Relaxed surfaces of Cd3B2O6 (Pnnm)

Miller indices refer to the conventional cell with roughly a = 6.0 Å, b = 4.8 Å, c = 9.0 Å. A slab's termination, or an adsorbate's site, needn't be the most stable one. Unless it was free, the lattice is the bulk crystal's, which may come from another functional.

A (101) slab with H2O added as an adsorbate (B16Cd24H2O49), relaxed in r2SCAN with the first 48 atoms held:
91
Lattice="9.5777 0 0 0 10.8411 0 0 0 22.8569" pbc="T T F"
O 3.545 1.013 6.043
O 8.334 1.013 6.043
O 3.638 6.434 6.043
O 8.427 6.434 6.043
O 0.604 2.549 6.122
O 5.393 2.549 6.122
O 1.79 7.97 6.122
O 6.579 7.97 6.122
Cd 4.679 4.568 6.31
Cd 9.467 4.568 6.31
Cd 2.505 9.989 6.31
Cd 7.294 9.989 6.31
B 0.049 1.308 6.383
B 4.838 1.308 6.383
B 2.346 6.729 6.383
B 7.134 6.729 6.383
O 0.836 0.408 7.114
O 5.625 0.408 7.114
O 1.558 5.828 7.114
O 6.347 5.828 7.114
Cd 2.341 2.23 7.537
Cd 7.13 2.23 7.537
Cd 0.053 7.65 7.537
Cd 4.842 7.65 7.537
O 3.817 3.88 8.229
O 8.606 3.88 8.229
O 3.366 9.3 8.229
O 8.155 9.3 8.229
B 4.574 2.98 8.982
B 9.362 2.98 8.982
B 2.61 8.4 8.982
B 7.399 8.4 8.982
O 1.115 3.184 9.238
O 5.904 3.184 9.238
O 1.279 8.604 9.238
O 6.068 8.604 9.238
Cd 2.315 5.224 9.273
Cd 7.104 5.224 9.273
Cd 0.079 10.645 9.273
Cd 4.868 10.645 9.273
O 3.906 1.816 9.351
O 8.695 1.816 9.351
O 3.277 7.237 9.351
O 8.066 7.237 9.351
O 1.512 0.29 11.006
O 6.3 0.29 11.006
O 0.883 5.71 11.006
O 5.672 5.71 11.006
Cd 2.465 2.302 11.095
Cd 7.289 2.299 11.11
O 3.672 4.344 11.118
O 8.462 4.343 11.109
Cd 4.709 7.726 11.077
Cd 9.501 7.735 11.074
O 3.515 9.767 11.112
O 8.302 9.773 11.111
B 0.21 4.544 11.383
B 5.002 4.546 11.368
B 2.186 9.968 11.372
B 6.973 9.967 11.367
O 5.756 3.647 12.122
O 0.963 3.654 12.148
O 1.435 9.064 12.124
O 6.217 9.057 12.111
Cd 2.427 5.327 12.774
Cd 7.226 5.298 12.809
Cd 4.763 10.725 12.81
Cd 9.526 10.741 12.807
O 3.246 1.674 13.24
O 3.91 7.077 13.237
O 8.738 7.181 13.216
O 8.054 1.736 13.287
B 2.471 0.755 13.973
B 7.257 0.82 13.984
Cd 4.914 2.943 14.027
B 4.712 6.206 13.987
B 9.475 6.265 13.966
Cd 7.055 8.393 14.044
Cd 2.271 8.394 14.054
Cd 0.215 2.979 14.151
O 8.919 5.034 14.213
O 3.064 10.37 14.24
O 7.792 10.405 14.217
O 1.177 1.018 14.295
O 5.959 1.101 14.318
O 4.154 4.962 14.282
O 6 6.518 14.307
O 1.192 6.543 14.367
H 2.692 4.245 15.388
H 1.431 5.069 15.399
O 1.742 4.152 15.573

A (101) slab with H2O added as an adsorbate (B16Cd24H2O49), relaxed in HSE06+D4 with the first 48 atoms held:
91
Lattice="9.5777 0 0 0 10.8411 0 0 0 22.8569" pbc="T T F"
O 3.545 1.013 6.043
O 8.334 1.013 6.043
O 3.638 6.434 6.043
O 8.427 6.434 6.043
O 0.604 2.549 6.122
O 5.393 2.549 6.122
O 1.79 7.97 6.122
O 6.579 7.97 6.122
Cd 4.679 4.568 6.31
Cd 9.467 4.568 6.31
Cd 2.505 9.989 6.31
Cd 7.294 9.989 6.31
B 0.049 1.308 6.383
B 4.838 1.308 6.383
B 2.346 6.729 6.383
B 7.134 6.729 6.383
O 0.836 0.408 7.114
O 5.625 0.408 7.114
O 1.558 5.828 7.114
O 6.347 5.828 7.114
Cd 2.341 2.23 7.537
Cd 7.13 2.23 7.537
Cd 0.053 7.65 7.537
Cd 4.842 7.65 7.537
O 3.817 3.88 8.229
O 8.606 3.88 8.229
O 3.366 9.3 8.229
O 8.155 9.3 8.229
B 4.574 2.98 8.982
B 9.362 2.98 8.982
B 2.61 8.4 8.982
B 7.399 8.4 8.982
O 1.115 3.184 9.238
O 5.904 3.184 9.238
O 1.279 8.604 9.238
O 6.068 8.604 9.238
Cd 2.315 5.224 9.273
Cd 7.104 5.224 9.273
Cd 0.079 10.645 9.273
Cd 4.868 10.645 9.273
O 3.906 1.816 9.351
O 8.695 1.816 9.351
O 3.277 7.237 9.351
O 8.066 7.237 9.351
O 1.512 0.29 11.006
O 6.3 0.29 11.006
O 0.883 5.71 11.006
O 5.672 5.71 11.006
Cd 2.459 2.296 11.072
Cd 7.287 2.294 11.093
O 3.682 4.34 11.096
O 8.473 4.34 11.085
Cd 4.716 7.721 11.058
Cd 9.505 7.731 11.053
O 3.505 9.762 11.09
O 8.293 9.77 11.09
B 6.969 9.966 11.35
B 0.214 4.542 11.365
B 5.007 4.544 11.351
B 2.181 9.966 11.354
O 5.764 3.646 12.095
O 0.972 3.653 12.116
O 1.427 9.063 12.095
O 6.209 9.058 12.084
Cd 2.433 5.327 12.732
Cd 7.23 5.296 12.773
Cd 4.759 10.723 12.773
Cd 9.523 10.738 12.776
O 3.25 1.663 13.19
O 8.067 1.725 13.239
O 3.902 7.063 13.189
O 8.73 7.172 13.167
B 2.474 0.751 13.922
B 7.261 0.818 13.932
B 4.71 6.2 13.937
B 9.476 6.265 13.911
Cd 4.896 2.936 13.974
Cd 2.285 8.387 13.997
Cd 7.069 8.386 13.99
Cd 0.218 2.973 14.097
O 8.93 5.031 14.15
O 1.185 1.023 14.241
O 5.967 1.11 14.249
O 4.157 4.959 14.237
O 5.993 6.524 14.246
O 3.059 10.368 14.19
O 7.788 10.404 14.172
O 1.183 6.553 14.311
H 2.694 4.298 15.351
H 1.404 5.083 15.357
O 1.746 4.179 15.522
